Relaxed structures from a DFT study of an O vacancy in amorphous In-Ga-Zn oxide (In:Ga:Zn = 2:3:1)

They can include metastable forms and reference structures, such as a clean host or a free molecule. Learned potentials proposed many of the starting structures, and made any amorphous part.

A periodic cell (Ga36In24O101Zn12, charge +2), relaxed in r2SCAN:
173
Lattice="12.9229 0 0 0 12.9229 0 0 0 12.9229" pbc="T T T"
Zn 9.537 1.159 0.061
Zn 12.577 3.54 0.065
O 7.401 8.43 0.227
Ga 2.744 4.248 0.343
Zn 5.918 4.498 0.468
O 1.041 4.82 0.483
O 1.812 7.853 0.57
Zn 1.062 11.293 0.633
O 8.747 2.74 0.763
Ga 9.451 4.427 0.791
O 7.985 5.559 0.827
O 6.5 1.075 0.982
O 4.564 8.577 1.039
Zn 10.461 11.623 0.99
Ga 11.977 8.899 1.052
Ga 2.901 9.201 1.249
O 11.863 2.139 1.282
O 3.178 2.734 1.295
O 10.333 9.7 1.296
O 5.483 11.176 1.265
O 1.328 0.126 1.413
Zn 4.736 6.79 1.419
Ga 2.958 0.934 1.452
O 3.927 5.137 1.464
Ga 7.102 12.256 1.472
O 8.926 12.816 1.7
In 0.899 6.374 1.787
Ga 7.4 2.361 1.929
O 11.975 7.294 1.927
In 6.353 9.256 1.897
O 0.129 10.152 1.934
Ga 12.771 0.831 2.191
O 6.243 3.75 2.182
O 11.528 12.405 2.635
Zn 11.224 3.155 2.73
O 9.786 4.498 2.658
Zn 7.737 6.025 2.747
O 6.237 7.246 2.725
O 2.873 10.33 2.723
O 8.045 10.122 2.819
In 4.283 3.581 2.916
O 12.581 4.673 2.897
Ga 9.555 9.132 2.939
O 3.645 0.716 3.172
O 2.141 7.12 3.267
O 9.239 7.306 3.344
In 4.488 11.571 3.334
O 6.485 12.383 3.299
In 11.008 6.157 3.395
In 9.722 0.295 3.575
O 0.583 1.824 3.636
O 8.01 1.944 3.639
Ga 12.372 10.751 3.621
Ga 0.773 3.652 3.905
O 2.518 4.133 3.962
Zn 2.263 9.043 4.011
O 5.615 9.816 3.969
O 10.812 9.854 4.143
O 10.714 2.04 4.349
O 4.713 5.646 4.351
Ga 2.901 5.97 4.48
O 7.48 5.05 4.583
In 5.425 7.813 4.58
Zn 7.328 10.788 4.55
O 5.253 2.746 4.719
In 9.024 3.439 4.721
In 6.493 0.879 4.767
O 0.657 9.656 4.903
O 12.679 12.097 4.909
O 12.187 6.477 5.042
O 8.624 12.374 5.048
In 3.337 1.374 5.25
Ga 5.83 4.485 5.3
O 10.09 5.12 5.348
O 3.522 8.213 5.277
O 4.651 12.592 5.348
In 12.569 1.267 5.48
O 0.086 3.613 5.662
In 8.553 6.606 5.669
O 8.793 8.635 5.75
Ga 1.093 11.371 5.975
O 2.057 6.065 6.051
In 0.554 7.629 6.096
O 1.629 0.501 6.185
Ga 11.779 5.032 6.222
O 2.807 10.775 6.25
O 6.551 7.476 6.317
In 10.548 9.61 6.261
O 7.188 10.735 6.627
O 6.812 0.561 6.744
O 8.244 3.185 6.705
O 3.219 2.853 6.787
Ga 3.361 9.023 6.927
Ga 8.379 12.224 6.906
In 1.66 4.299 7.041
O 5.556 4.884 7.049
Ga 4.3 11.714 6.966
O 12.023 8.585 7.245
Ga 7.572 9.037 7.234
O 10.016 11.327 7.334
O 11.865 1.171 7.441
O 10.987 3.886 7.564
O 12.882 5.804 7.556
O 0.141 11.115 7.578
O 8.633 5.984 7.732
O 1.751 8.398 7.721
Ga 7.437 1.898 7.794
O 4.647 10.094 7.836
Ga 9.221 4.254 7.885
Ga 5.772 6.54 7.893
O 3.949 0.228 8.029
Zn 2.097 1.165 8.045
O 4.136 7.494 8.027
O 8.756 0.698 8.29
O 0.982 2.789 8.42
In 4.45 3.62 8.416
O 9.101 9.048 8.354
Ga 12.27 12.56 8.382
Ga 12.069 2.768 8.582
Ga 0.148 9.479 8.55
O 2.656 5.029 8.82
O 6.713 7.954 8.837
O 6.293 2.685 8.95
Ga 2.498 6.94 8.893
Ga 9.912 10.657 9.129
Ga 12.451 6.037 9.333
O 0.874 0.124 9.415
In 8.831 7.238 9.452
O 9.02 3.696 9.634
O 5.413 5.335 9.603
In 4.956 8.967 9.581
O 10.943 12.305 9.648
O 11.499 9.728 9.656
Ga 4.248 0.542 9.811
Ga 9.835 0.873 9.753
O 3.452 2.232 9.767
O 1.423 9.857 9.917
O 12.464 4.327 10
O 10.918 6.808 9.956
O 0.922 7.087 9.957
O 8.316 11.189 10.046
O 11.245 2.023 10.113
In 1.713 3.531 10.322
In 7.071 4.056 10.38
Ga 1.645 11.622 10.405
O 3.441 11.964 10.523
O 3.507 7.554 10.565
Zn 10.615 4.004 10.747
O 5.808 0.368 10.904
O 7.968 5.939 10.915
Ga 11.101 8.428 10.9
Ga 4.374 5.939 11.042
Ga 7.564 12.598 11.007
O 8.651 1.124 11.135
O 5.694 10.035 11.133
O 9.284 8.514 11.16
In 12.521 0.718 11.447
O 3.158 4.626 11.526
In 1.53 8.466 11.514
In 7.768 9.822 11.66
O 0.774 2.414 11.818
O 0.554 11.879 11.828
O 5.951 3.2 11.973
O 12.367 8.611 12.199
In 4.46 11.306 12.297
Ga 5.473 1.484 12.425
O 5.589 6.189 12.44
Ga 7.429 6.774 12.443
O 10.846 4.431 12.58
O 7.612 11.673 12.621
O 10.945 12.912 12.585
O 2.61 10.286 12.684
O 3.998 0.445 12.92

A periodic cell (Ga36In24O101Zn12, charge +2), relaxed in HSE06:
173
Lattice="12.9229 0 0 0 12.9229 0 0 0 12.9229" pbc="T T T"
O 4.027 0.453 0.011
Zn 9.502 1.149 0.046
Zn 12.584 3.563 0.071
O 7.371 8.417 0.209
Ga 2.743 4.247 0.348
Zn 5.928 4.48 0.454
O 1.052 4.838 0.508
O 1.796 7.882 0.564
Zn 1.085 11.323 0.647
O 8.762 2.737 0.797
Ga 9.451 4.427 0.801
O 7.984 5.556 0.822
O 6.531 1.064 0.972
O 4.561 8.575 1.048
Zn 10.492 11.651 0.993
Ga 11.992 8.907 1.053
Ga 2.907 9.21 1.244
O 11.912 2.171 1.313
O 3.168 2.744 1.319
O 10.355 9.72 1.284
O 5.489 11.176 1.271
O 1.352 0.147 1.442
Zn 4.761 6.788 1.41
Ga 2.987 0.942 1.463
O 3.932 5.141 1.451
Ga 7.111 12.245 1.474
O 8.929 12.811 1.704
In 0.91 6.394 1.788
Ga 7.402 2.355 1.938
O 11.998 7.307 1.935
In 6.347 9.251 1.889
O 0.127 10.173 1.932
Ga 12.794 0.853 2.212
O 6.219 3.718 2.167
O 11.542 12.435 2.645
Zn 11.233 3.176 2.747
O 9.8 4.523 2.659
Zn 7.772 6.074 2.742
O 6.24 7.256 2.735
O 2.891 10.322 2.728
O 8.039 10.109 2.787
In 4.27 3.619 2.915
O 12.587 4.694 2.928
Ga 9.564 9.146 2.907
O 3.659 0.702 3.185
O 2.146 7.131 3.26
O 9.268 7.326 3.309
In 4.498 11.561 3.337
O 6.487 12.392 3.309
In 11.02 6.177 3.398
In 9.721 0.305 3.57
Ga 12.371 10.761 3.616
O 0.589 1.839 3.673
O 7.998 1.945 3.656
Ga 0.776 3.67 3.927
O 2.515 4.163 3.961
Zn 2.261 9.048 4.021
O 5.623 9.818 3.96
O 10.819 9.852 4.124
O 10.704 2.04 4.347
O 4.706 5.668 4.354
Ga 2.897 5.996 4.487
Zn 7.342 10.803 4.525
O 7.483 5.055 4.587
In 5.432 7.829 4.582
In 6.418 0.923 4.728
O 5.232 2.774 4.707
In 9.022 3.438 4.726
O 0.652 9.653 4.909
O 12.687 12.095 4.91
O 8.725 12.268 5.02
O 12.151 6.498 5.069
In 3.304 1.357 5.246
Ga 5.824 4.508 5.288
O 3.532 8.21 5.281
O 10.082 5.111 5.355
O 4.63 12.596 5.361
In 12.569 1.255 5.484
O 0.087 3.629 5.677
In 8.551 6.574 5.706
O 8.824 8.585 5.775
O 2.028 6.068 6.043
Ga 1.078 11.349 5.98
In 0.531 7.622 6.126
O 1.623 0.497 6.19
Ga 11.773 5.034 6.229
In 10.551 9.614 6.222
O 6.553 7.475 6.31
O 2.793 10.761 6.251
O 7.199 10.717 6.614
O 6.882 0.573 6.653
O 8.27 3.18 6.707
O 3.208 2.851 6.77
Ga 3.347 9.009 6.934
Ga 8.396 12.204 6.86
In 1.659 4.306 7.043
O 5.546 4.889 7.038
Ga 4.268 11.703 6.971
O 12.017 8.621 7.236
Ga 7.584 9.026 7.225
O 10.006 11.286 7.33
O 11.88 1.171 7.438
O 10.991 3.89 7.575
O 12.87 5.813 7.566
O 0.149 11.127 7.595
O 1.74 8.394 7.736
Ga 7.452 1.882 7.765
O 8.635 5.968 7.751
O 4.617 10.089 7.849
Ga 9.226 4.243 7.896
Ga 5.753 6.542 7.883
O 3.949 0.213 8.039
Zn 2.095 1.168 8.047
O 4.122 7.487 8.025
O 8.74 0.666 8.285
O 0.984 2.799 8.421
In 4.45 3.609 8.392
O 9.065 9.03 8.385
Ga 12.278 12.57 8.394
Ga 12.073 2.771 8.583
Ga 0.128 9.495 8.56
O 2.652 5.025 8.812
O 6.689 7.934 8.832
O 6.298 2.685 8.901
Ga 2.494 6.934 8.903
Ga 9.899 10.637 9.119
Ga 12.446 6.033 9.344
O 0.874 0.126 9.427
In 8.82 7.227 9.459
O 9.007 3.689 9.638
O 5.396 5.308 9.596
In 4.961 8.957 9.577
O 10.934 12.289 9.625
Ga 9.832 0.85 9.74
O 3.456 2.232 9.746
O 11.479 9.712 9.662
Ga 4.244 0.539 9.815
O 1.392 9.863 9.942
O 12.457 4.322 9.995
O 10.912 6.808 9.957
O 0.927 7.068 9.975
O 11.242 2.004 10.096
O 8.319 11.169 10.059
In 1.723 3.524 10.312
In 7.055 4.048 10.35
Ga 1.639 11.628 10.426
O 3.431 11.981 10.549
O 3.515 7.542 10.557
Zn 10.613 3.986 10.746
O 5.813 0.369 10.891
O 7.939 5.932 10.899
Ga 11.079 8.42 10.909
Ga 4.369 5.922 11.035
Ga 7.558 12.575 10.998
O 8.652 1.092 11.123
O 5.683 10.037 11.123
O 9.264 8.493 11.173
In 12.528 0.742 11.457
O 3.15 4.613 11.528
In 1.504 8.457 11.512
In 7.755 9.812 11.66
O 0.768 2.436 11.802
O 0.559 11.913 11.845
O 5.977 3.184 11.956
O 12.353 8.603 12.198
In 4.464 11.306 12.303
Ga 5.505 1.473 12.421
O 5.584 6.172 12.432
Ga 7.422 6.759 12.432
O 10.961 0.03 12.592
O 10.833 4.418 12.579
O 7.601 11.659 12.616
O 2.622 10.308 12.697

A periodic cell (Ga36In24O101Zn12, charge +2), relaxed in r2SCAN:
173
Lattice="12.9229 0 0 0 12.9229 0 0 0 12.9229" pbc="T T T"
Zn 12.538 3.577 0.052
O 7.336 8.348 0.104
Ga 2.661 4.173 0.286
O 1.006 4.921 0.276
Zn 5.728 4.431 0.502
O 1.592 7.988 0.556
Zn 1.069 11.265 0.577
O 8.755 2.699 0.695
O 6.609 0.918 0.777
Ga 9.397 4.403 0.763
O 7.907 5.503 0.837
Zn 10.56 11.592 0.935
O 4.428 8.359 1.025
Ga 12.053 8.864 0.972
O 5.496 11.103 1.12
O 11.92 2.109 1.235
Ga 2.858 9.194 1.198
O 10.384 9.662 1.164
Ga 2.967 0.857 1.305
O 2.732 2.655 1.293
Ga 7.206 12.095 1.338
O 3.964 4.875 1.409
O 1.38 0.01 1.49
O 8.992 12.754 1.616
In 0.89 6.348 1.734
In 6.233 9.131 1.736
Ga 7.384 2.24 1.789
Zn 4.331 6.668 1.849
O 11.959 7.256 1.848
O 0.104 10.184 1.847
O 6.084 3.453 2.131
Ga 12.819 0.799 2.166
O 7.996 10.083 2.478
O 9.814 4.451 2.614
O 2.939 10.429 2.588
O 11.56 12.399 2.632
Zn 11.257 3.109 2.688
Zn 7.656 6.076 2.7
O 6.139 7.244 2.738
O 12.636 4.637 2.81
Ga 9.543 9.143 2.755
O 3.966 0.819 2.885
In 4.129 3.118 2.88
O 2.501 6.88 2.921
In 4.577 11.629 3.16
O 6.601 12.362 3.154
In 10.976 6.14 3.301
O 9.204 7.333 3.293
In 9.722 0.259 3.511
O 8.053 1.908 3.525
O 0.545 1.799 3.631
Ga 12.399 10.703 3.596
Ga 0.813 3.619 3.857
O 5.677 9.869 3.936
O 2.564 4.048 3.974
O 10.725 9.916 4.016
Zn 2.358 9.558 4.165
O 10.673 2.024 4.32
Zn 7.437 10.758 4.251
O 4.726 5.744 4.431
Ga 2.91 5.89 4.399
In 6.41 0.961 4.5
O 7.443 5.084 4.5
In 8.983 3.48 4.617
In 5.358 7.883 4.582
O 0.509 9.385 4.564
O 5.231 2.724 4.811
O 12.174 6.438 4.918
O 8.745 12.082 4.948
O 12.803 12.1 4.891
O 3.44 8.272 5.196
O 4.766 12.509 5.24
Ga 5.798 4.507 5.263
O 10.02 5.182 5.282
In 12.516 1.31 5.44
O 0.052 3.617 5.602
In 8.5 6.721 5.558
O 8.586 8.84 5.6
O 1.964 6.104 5.897
In 0.5 7.707 5.902
O 2.679 10.718 5.875
In 3.67 1.227 5.993
Ga 11.73 5.055 6.126
In 10.451 9.664 6.117
Ga 1.19 11.677 6.11
O 6.502 7.558 6.311
O 1.685 0.593 6.441
O 6.954 0.637 6.447
O 8.184 3.244 6.608
O 3.243 3.046 6.822
Ga 3.252 9.151 6.819
Ga 8.428 12.299 6.789
O 7.003 10.911 6.875
Ga 5.247 11.655 6.902
In 1.598 4.382 6.97
O 5.59 4.912 7.035
O 11.961 8.66 7.079
Ga 7.467 9.086 7.206
O 9.995 11.355 7.277
O 11.819 1.186 7.394
O 10.911 3.918 7.463
O 12.816 5.845 7.461
O 8.602 6.065 7.62
O 1.675 8.446 7.618
O 0.145 11.181 7.573
Ga 7.373 1.945 7.664
O 4.549 10.13 7.742
O 4.546 0.205 7.8
Ga 9.147 4.324 7.78
Ga 5.71 6.577 7.843
O 4.067 7.535 7.97
O 8.687 0.747 8.204
O 9.047 9.042 8.207
Zn 1.861 1.293 8.321
Ga 12.13 12.553 8.346
O 0.854 2.94 8.389
In 4.406 3.707 8.445
Ga 0.097 9.487 8.436
Ga 11.949 2.822 8.518
O 2.568 5.098 8.78
Ga 2.422 7.005 8.815
O 6.643 7.983 8.826
O 6.237 2.672 8.88
Ga 9.832 10.638 9.053
Ga 12.36 6.107 9.216
O 0.707 0.144 9.437
In 8.758 7.25 9.385
O 3.325 2.065 9.518
O 8.961 3.735 9.529
In 4.843 8.974 9.5
O 11.452 9.749 9.534
Ga 4.324 0.491 9.606
O 5.345 5.345 9.573
O 10.814 12.315 9.601
Ga 9.762 0.925 9.68
O 1.36 9.877 9.844
O 12.339 4.422 9.95
O 10.839 6.855 9.857
O 0.838 7.139 9.86
O 8.21 11.137 9.897
O 11.173 2.062 10.048
In 1.521 3.748 10.29
In 7.023 4.054 10.34
Ga 1.606 11.631 10.337
O 3.416 11.955 10.299
O 3.418 7.549 10.523
Zn 10.514 4.074 10.705
O 5.811 0.286 10.79
Ga 11.058 8.468 10.805
O 7.949 5.919 10.872
Ga 7.573 12.539 10.914
Ga 4.298 5.939 11.024
O 9.247 8.578 11.007
O 5.615 10.019 11.044
O 8.6 1.105 11.079
In 12.503 0.763 11.399
In 1.477 8.488 11.446
O 3.137 4.541 11.455
In 7.674 9.751 11.546
O 0.705 2.488 11.725
O 0.632 11.972 11.815
O 5.935 3.163 11.921
O 12.322 8.643 12.084
In 4.417 11.337 12.158
Ga 5.537 1.423 12.297
O 5.521 6.075 12.376
Ga 7.293 6.662 12.409
O 10.788 4.435 12.545
O 7.693 11.582 12.5
O 10.964 12.898 12.516
O 2.631 10.268 12.59
O 3.986 0.471 12.741
Zn 9.524 1.104 12.912

A periodic cell (Ga36In24O101Zn12, charge +2), relaxed in HSE06:
173
Lattice="12.9229 0 0 0 12.9229 0 0 0 12.9229" pbc="T T T"
Zn 12.532 3.59 0.058
O 7.308 8.343 0.089
Ga 2.664 4.185 0.29
O 1.01 4.922 0.315
Zn 5.719 4.414 0.486
O 1.595 8.002 0.546
Zn 1.083 11.282 0.592
O 6.63 0.919 0.749
O 8.765 2.697 0.718
Ga 9.395 4.402 0.777
O 7.911 5.506 0.838
O 4.432 8.361 1.036
Ga 12.045 8.873 0.977
Zn 10.581 11.614 0.95
O 5.503 11.098 1.111
Ga 2.869 9.197 1.19
O 10.387 9.675 1.174
Ga 2.976 0.856 1.274
O 11.948 2.14 1.269
O 2.769 2.651 1.258
Ga 7.201 12.101 1.321
O 3.971 4.876 1.404
O 1.381 0.036 1.491
O 8.988 12.749 1.618
In 0.896 6.369 1.734
In 6.233 9.13 1.73
Ga 7.383 2.232 1.788
O 0.085 10.204 1.845
Zn 4.339 6.667 1.861
O 11.977 7.27 1.862
O 6.064 3.422 2.112
Ga 12.825 0.816 2.183
O 7.991 10.067 2.48
O 9.83 4.469 2.618
O 2.946 10.425 2.587
Zn 11.275 3.134 2.719
Zn 7.679 6.114 2.7
O 11.56 12.427 2.653
O 3.968 0.807 2.85
O 6.142 7.26 2.751
Ga 9.546 9.148 2.757
In 4.127 3.094 2.866
O 12.649 4.67 2.865
O 2.504 6.874 2.911
In 4.574 11.638 3.139
O 6.583 12.388 3.135
In 10.986 6.155 3.308
O 9.226 7.339 3.275
In 9.715 0.273 3.503
O 8.043 1.914 3.528
Ga 12.405 10.699 3.607
O 0.537 1.816 3.656
Ga 0.822 3.633 3.889
O 5.663 9.883 3.924
O 2.578 4.043 3.952
O 10.726 9.927 4.021
Zn 2.368 9.566 4.177
Zn 7.412 10.8 4.212
O 10.665 2.017 4.325
O 4.723 5.764 4.439
Ga 2.913 5.883 4.385
In 6.404 0.967 4.5
O 7.442 5.081 4.503
In 8.976 3.475 4.617
In 5.362 7.902 4.582
O 0.514 9.37 4.553
O 5.229 2.725 4.801
O 8.73 12.101 4.926
O 12.828 12.101 4.894
O 12.089 6.492 4.972
Ga 5.788 4.512 5.249
O 3.451 8.273 5.203
O 4.757 12.517 5.236
O 10.009 5.152 5.297
In 12.507 1.301 5.434
O 0.054 3.632 5.623
In 8.503 6.677 5.587
O 8.63 8.765 5.632
O 1.914 6.087 5.848
In 0.492 7.712 5.903
O 2.67 10.705 5.895
In 3.684 1.218 6.038
Ga 11.724 5.062 6.141
In 10.458 9.641 6.104
Ga 1.202 11.69 6.127
O 6.5 7.559 6.3
O 6.956 0.637 6.435
O 1.707 0.59 6.463
O 8.207 3.229 6.609
O 3.241 3.049 6.823
Ga 3.246 9.135 6.829
O 6.994 10.885 6.843
Ga 8.413 12.284 6.769
Ga 5.237 11.626 6.884
In 1.599 4.394 6.982
O 5.581 4.912 7.024
O 11.975 8.686 7.077
Ga 7.48 9.066 7.194
O 9.955 11.313 7.249
O 11.849 1.188 7.388
O 10.918 3.928 7.485
O 12.819 5.846 7.474
O 8.602 6.048 7.637
O 1.669 8.436 7.629
O 0.154 11.196 7.585
Ga 7.384 1.935 7.655
O 4.543 10.114 7.747
O 4.564 0.175 7.795
Ga 9.15 4.31 7.788
Ga 5.695 6.576 7.821
O 4.058 7.527 7.968
O 8.686 0.729 8.192
O 9.019 9.027 8.239
Zn 1.86 1.31 8.342
O 0.858 2.958 8.409
In 4.408 3.698 8.438
Ga 0.088 9.504 8.441
Ga 12.157 12.569 8.363
Ga 11.956 2.821 8.515
O 2.561 5.105 8.776
Ga 2.42 7.009 8.829
O 6.627 7.954 8.815
O 6.249 2.686 8.851
Ga 9.822 10.628 9.032
Ga 12.356 6.117 9.222
In 8.749 7.24 9.393
O 0.714 0.149 9.458
O 3.358 2.046 9.496
O 8.951 3.733 9.536
In 4.859 8.957 9.492
O 11.435 9.741 9.534
Ga 4.335 0.468 9.597
O 5.326 5.321 9.568
O 10.807 12.302 9.562
Ga 9.768 0.91 9.662
O 10.835 6.865 9.851
O 0.845 7.124 9.884
O 1.333 9.882 9.864
O 8.217 11.123 9.902
O 11.178 2.047 10.028
O 12.335 4.438 9.96
In 1.493 3.79 10.297
In 7.011 4.059 10.322
O 3.418 11.949 10.302
Ga 1.611 11.631 10.355
O 3.426 7.55 10.515
Zn 10.511 4.067 10.704
O 5.826 0.288 10.769
Ga 11.04 8.47 10.809
O 7.925 5.917 10.862
Ga 7.575 12.523 10.903
Ga 4.293 5.934 11.015
O 9.232 8.555 11.026
O 5.618 10.015 11.028
O 8.615 1.075 11.066
In 12.521 0.779 11.415
In 1.453 8.485 11.447
O 3.107 4.56 11.454
In 7.674 9.745 11.546
O 0.693 2.51 11.712
O 0.644 11.992 11.827
O 5.943 3.154 11.901
O 12.305 8.639 12.089
In 4.424 11.32 12.15
Ga 5.548 1.415 12.277
O 5.518 6.064 12.362
Ga 7.285 6.653 12.407
O 10.989 0.007 12.531
O 10.773 4.427 12.547
O 7.688 11.572 12.49
O 2.639 10.279 12.596
O 4.008 0.453 12.726
Zn 9.503 1.095 12.9

A periodic cell (Ga36In24O101Zn12, charge +2), relaxed in r2SCAN:
173
Lattice="12.9229 0 0 0 12.9229 0 0 0 12.9229" pbc="T T T"
O 4.029 0.468 0.055
Zn 9.567 1.125 0.077
Zn 12.574 3.589 0.096
O 7.372 8.375 0.172
Ga 2.699 4.19 0.336
O 1.042 4.918 0.367
Zn 5.784 4.483 0.544
O 1.63 7.989 0.617
Zn 1.079 11.289 0.605
O 8.793 2.711 0.789
Ga 9.431 4.42 0.815
O 6.621 0.959 0.907
O 7.954 5.534 0.884
Ga 12.064 8.872 1.024
Zn 10.56 11.598 1.005
O 4.453 8.396 1.106
O 10.394 9.664 1.23
O 5.509 11.11 1.233
O 11.928 2.126 1.286
Ga 2.872 9.216 1.265
O 2.85 2.692 1.38
O 4.001 4.932 1.443
Ga 7.202 12.123 1.435
O 1.37 0.038 1.525
Ga 2.96 0.891 1.504
O 8.996 12.764 1.702
In 0.91 6.363 1.801
In 6.269 9.145 1.807
Ga 7.421 2.277 1.894
Zn 4.35 6.711 1.924
O 11.978 7.269 1.913
O 0.114 10.202 1.888
Ga 12.802 0.804 2.219
O 6.158 3.544 2.191
O 8.016 10.105 2.571
Zn 11.263 3.123 2.738
O 9.829 4.475 2.678
O 2.946 10.433 2.677
O 11.553 12.407 2.691
Zn 7.694 6.07 2.76
O 6.179 7.248 2.797
Ga 9.556 9.15 2.825
In 4.203 3.295 2.937
O 12.649 4.638 2.861
O 2.516 6.89 3
O 3.786 0.873 3.223
O 6.562 12.388 3.239
In 4.586 11.583 3.318
In 11.002 6.151 3.373
O 9.229 7.345 3.38
In 9.739 0.259 3.594
O 8.072 1.922 3.626
Ga 12.41 10.673 3.648
O 0.575 1.797 3.675
Ga 0.821 3.625 3.909
O 5.708 9.847 4.027
O 2.575 4.054 4.071
O 10.716 9.943 4.091
Zn 2.356 9.47 4.207
Zn 7.447 10.755 4.347
O 10.703 2.028 4.377
O 4.749 5.695 4.426
Ga 2.935 5.925 4.494
O 7.483 5.094 4.571
In 5.408 7.858 4.65
O 0.503 9.319 4.587
In 6.501 0.925 4.667
In 9.023 3.49 4.699
O 5.285 2.734 4.822
O 12.793 12.054 4.929
O 12.233 6.397 4.972
O 8.655 12.178 5.038
Ga 5.846 4.504 5.311
O 3.48 8.219 5.253
O 4.79 12.504 5.342
O 10.05 5.194 5.363
In 3.512 1.284 5.509
In 12.544 1.289 5.489
In 8.523 6.733 5.64
O 0.073 3.601 5.655
O 8.578 8.862 5.683
O 2.682 10.665 5.879
O 2.005 6.092 6.001
In 0.508 7.682 5.987
Ga 1.203 11.636 6.124
Ga 11.763 5.035 6.198
In 10.46 9.657 6.195
O 1.683 0.567 6.343
O 6.526 7.523 6.386
O 6.906 0.616 6.64
O 8.208 3.236 6.684
O 3.212 2.871 6.859
Ga 3.28 9.134 6.87
Ga 8.407 12.283 6.912
In 1.638 4.336 7.016
O 6.978 10.915 6.997
Ga 5.211 11.731 7.048
O 5.565 4.902 7.068
O 11.978 8.661 7.143
Ga 7.468 9.096 7.306
O 9.981 11.345 7.334
O 11.854 1.179 7.445
O 10.945 3.895 7.53
O 12.844 5.832 7.527
O 0.187 11.175 7.62
O 8.627 6.055 7.693
O 1.695 8.437 7.669
Ga 7.423 1.95 7.781
O 4.522 10.145 7.825
O 4.437 0.207 7.945
Ga 9.187 4.316 7.855
Ga 5.72 6.56 7.927
O 4.088 7.53 8.024
Zn 2.082 1.3 8.194
O 8.742 0.75 8.288
O 9.069 9.046 8.288
O 0.916 2.88 8.421
In 4.442 3.65 8.438
Ga 12.258 12.589 8.423
Ga 0.139 9.487 8.497
Ga 12.012 2.807 8.58
O 2.622 5.062 8.809
Ga 2.453 6.976 8.859
O 6.657 7.999 8.888
O 6.273 2.681 8.97
Ga 9.887 10.647 9.119
Ga 12.41 6.071 9.295
O 0.863 0.179 9.435
In 8.795 7.25 9.448
O 3.371 2.133 9.638
O 8.991 3.731 9.602
O 5.379 5.345 9.603
In 4.852 8.992 9.57
O 11.491 9.73 9.595
O 10.909 12.307 9.645
Ga 4.347 0.519 9.728
Ga 9.825 0.892 9.758
O 10.879 6.827 9.926
O 0.879 7.129 9.913
O 1.416 9.883 9.896
O 12.403 4.375 9.998
O 8.28 11.176 9.997
O 11.23 2.042 10.114
In 1.64 3.624 10.315
In 7.046 4.067 10.413
Ga 1.658 11.648 10.379
O 3.452 12.003 10.476
O 3.448 7.546 10.575
Zn 10.565 4.057 10.752
O 5.827 0.319 10.931
O 7.979 5.928 10.928
Ga 11.091 8.448 10.861
Ga 7.595 12.57 11.017
Ga 4.334 5.937 11.061
O 9.279 8.572 11.08
O 5.642 10.035 11.117
O 8.661 1.109 11.156
In 12.543 0.769 11.468
O 3.17 4.552 11.512
In 1.512 8.488 11.5
In 7.709 9.773 11.605
O 0.764 2.476 11.813
O 0.612 11.942 11.825
O 5.96 3.176 12.006
O 12.353 8.63 12.143
In 4.453 11.349 12.276
Ga 5.533 1.45 12.434
O 5.563 6.109 12.407
Ga 7.335 6.695 12.458
O 10.821 4.436 12.595
O 7.684 11.597 12.592
O 10.996 12.906 12.595
O 2.646 10.285 12.666
